Relaxed structures: Fd-3m Si(100) on R-3m Ba3As2O8(01-12)

6 cells of Si(100) on 2 of Ba3As2O8(01-12), with [011] along [01-1-1]; the film is strained by +1.7% and −0.1% in the plane and −0.6% along its normal. The learned potential PET-MAD placed the film on the substrate, for up to three pairs of terminations. DFT then relaxed up to 6 Å on each side of the interface, with the rest of the substrate held and the rest of the film rigid, and the same atoms of each slab alone.

The interface (As16Ba24H12O64Si102), relaxed in r2SCAN+rVV10:
218
Lattice="0 7.8091 0 -11.5038 0 0 0 0 56" pbc="T T F"
O -5.755 6.041 6.913
O -0.003 6.041 6.913
Ba -8.63 5.348 7.431
Ba -2.878 5.348 7.431
O -5.761 1.013 7.694
O -0.009 1.013 7.694
As -5.756 7.21 8.131
As -0.004 7.21 8.131
O -10.057 3.78 8.995
O -7.2 3.78 8.995
O -4.305 3.78 8.995
O -1.448 3.78 8.995
O -10.097 6.942 9.107
O -7.161 6.939 9.112
O -4.345 6.942 9.107
O -1.409 6.939 9.112
Ba -8.626 1.481 9.153
Ba -2.874 1.481 9.153
As -5.752 3.589 9.864
As 0 3.589 9.864
O -11.502 2.083 10.639
O -5.75 2.083 10.639
Ba -8.627 5.319 10.978
Ba -2.875 5.319 10.978
O -5.754 4.791 11.082
O -0.002 4.791 11.082
O -8.628 0.257 11.528
O -2.876 0.257 11.528
Ba -5.751 7.519 11.66
Ba 0.001 7.519 11.66
O -8.627 2.972 12.018
O -2.875 2.972 12.018
As -8.628 1.452 12.74
As -2.876 1.452 12.74
O -10.016 5.877 13.444
O -7.24 5.877 13.444
O -4.264 5.877 13.444
O -1.488 5.877 13.444
Ba -5.752 3.573 13.578
Ba 0 3.573 13.578
O -10.016 1.268 13.712
O -7.24 1.268 13.712
O -4.264 1.268 13.712
O -1.488 1.268 13.712
As -8.628 5.693 14.416
As -2.876 5.693 14.416
O -8.628 4.159 15.137
O -2.876 4.159 15.137
Ba -5.752 7.438 15.431
Ba 0 7.438 15.431
O -8.628 6.899 15.621
O -2.876 6.899 15.621
O -5.752 2.364 16.044
O 0 2.364 16.044
Ba -8.628 1.825 16.233
Ba -2.876 1.825 16.233
O -5.752 5.104 16.528
O 0 5.104 16.528
As -5.752 3.571 17.248
As 0 3.571 17.248
O -10.116 0.186 17.953
O -7.14 0.186 17.953
O -4.364 0.186 17.953
O -1.388 0.186 17.953
Ba -8.628 5.691 18.086
Ba -2.876 5.691 18.086
O -10.116 3.387 18.22
O -7.14 3.387 18.22
O -4.364 3.387 18.22
O -1.388 3.387 18.22
As -5.752 0.002 18.925
As 0 0.002 18.925
O -5.728 6.26 19.583
O -0.025 6.29 19.637
Ba -8.61 1.685 19.998
Ba -2.886 1.713 19.976
O -0.028 1.183 20.145
O -5.727 1.162 20.175
O -8.598 4.376 20.513
O -2.858 4.5 20.52
Ba -0.003 3.935 20.667
Ba -5.732 3.965 20.698
O -8.622 7.117 20.967
O -2.889 7.247 21.247
As -8.623 5.598 21.705
As -2.87 5.636 21.797
O -10.099 2.236 22.42
O -1.546 2.395 22.505
O -10.097 5.448 22.512
Ba -0.058 7.717 22.519
O -4.312 5.337 22.614
O -7.203 5.364 22.586
O -1.401 5.448 22.613
O -7.45 1.758 22.688
Ba -5.677 7.595 22.77
O -4.256 2.259 22.865
As -8.865 2.011 23.561
As -2.786 2.497 23.625
Ba -11.296 4.007 24.3
O -9.577 0.697 24.493
Ba -6.089 3.673 24.457
O -8.716 3.295 24.605
O -2.747 3.97 24.567
O -2.389 1.298 24.81
Si -6.016 0.745 26.143
Si -9.762 0.467 26.24
Si -9.896 5.936 26.25
Si -6.061 6.167 26.168
Si -2.411 4.182 26.337
Si -2.291 1.776 26.501
Si -0.219 1.24 27.428
Si -0.337 5.182 27.423
Si -7.904 1.219 27.498
Si -4.276 5.175 27.46
Si -7.947 5.391 27.463
Si -4.253 1.231 27.629
Si -8.002 3.298 28.695
Si -0.273 3.221 28.798
Si -0.383 7.114 28.811
Si -4.264 3.241 28.886
Si -4.078 7.076 28.886
Si -7.987 7.176 28.961
Si -6.168 3.249 30.214
Si -2.251 3.238 30.16
Si -9.87 3.256 30.176
Si -9.953 7.138 30.211
Si -6.032 7.136 30.229
Si -2.219 7.15 30.258
Si -9.917 1.29 31.55
Si -6.082 1.29 31.55
Si -2.248 1.29 31.55
Si -9.917 5.195 31.55
Si -6.082 5.195 31.55
Si -2.248 5.195 31.55
Si -8 1.29 32.912
Si -4.165 1.29 32.912
Si -0.331 1.29 32.912
Si -8 5.195 32.912
Si -4.165 5.195 32.912
Si -0.331 5.195 32.912
Si -8 3.242 34.249
Si -4.165 3.242 34.249
Si -0.331 3.242 34.249
Si -8 7.147 34.249
Si -4.165 7.147 34.249
Si -0.331 7.147 34.249
Si -9.917 3.243 35.61
Si -6.082 3.243 35.61
Si -2.248 3.243 35.61
Si -9.917 7.147 35.61
Si -6.082 7.147 35.61
Si -2.248 7.147 35.61
Si -9.917 1.29 36.948
Si -6.082 1.29 36.948
Si -2.248 1.29 36.948
Si -9.917 5.195 36.948
Si -6.082 5.195 36.948
Si -2.248 5.195 36.948
Si -8 1.29 38.309
Si -4.165 1.29 38.309
Si -0.331 1.29 38.309
Si -8 5.195 38.309
Si -4.165 5.195 38.309
Si -0.331 5.195 38.309
Si -8 3.242 39.647
Si -4.165 3.242 39.647
Si -0.331 3.242 39.647
Si -8 7.147 39.647
Si -4.165 7.147 39.647
Si -0.331 7.147 39.647
Si -9.917 3.243 41.008
Si -6.082 3.243 41.008
Si -2.248 3.243 41.008
Si -9.917 7.147 41.008
Si -6.082 7.147 41.008
Si -2.248 7.147 41.008
Si -9.917 1.29 42.345
Si -6.082 1.29 42.345
Si -2.248 1.29 42.345
Si -9.917 5.195 42.345
Si -6.082 5.195 42.345
Si -2.248 5.195 42.345
Si -8 1.293 43.703
Si -4.165 1.293 43.703
Si -0.33 1.293 43.703
Si -8 5.197 43.703
Si -4.165 5.197 43.703
Si -0.33 5.197 43.703
Si -7.97 3.246 45.038
Si -4.136 3.246 45.038
Si -0.301 3.246 45.038
Si -7.97 7.151 45.038
Si -4.136 7.151 45.038
Si -0.301 7.151 45.038
Si -9.884 3.251 46.398
Si -6.049 3.251 46.398
Si -2.215 3.251 46.398
Si -9.884 7.155 46.398
Si -6.049 7.155 46.398
Si -2.215 7.155 46.398
Si -10.205 1.297 47.668
Si -6.37 1.297 47.668
Si -2.536 1.297 47.668
Si -10.205 5.202 47.668
Si -6.37 5.202 47.668
Si -2.536 5.202 47.668
H -7.841 1.3 47.876
H -4.007 1.3 47.876
H -0.172 1.3 47.876
H -7.841 5.204 47.876
H -4.007 5.204 47.876
H -0.172 5.204 47.876
H -9.658 1.295 49.048
H -5.824 1.295 49.048
H -1.989 1.295 49.048
H -9.658 5.199 49.048
H -5.824 5.199 49.048
H -1.989 5.199 49.048
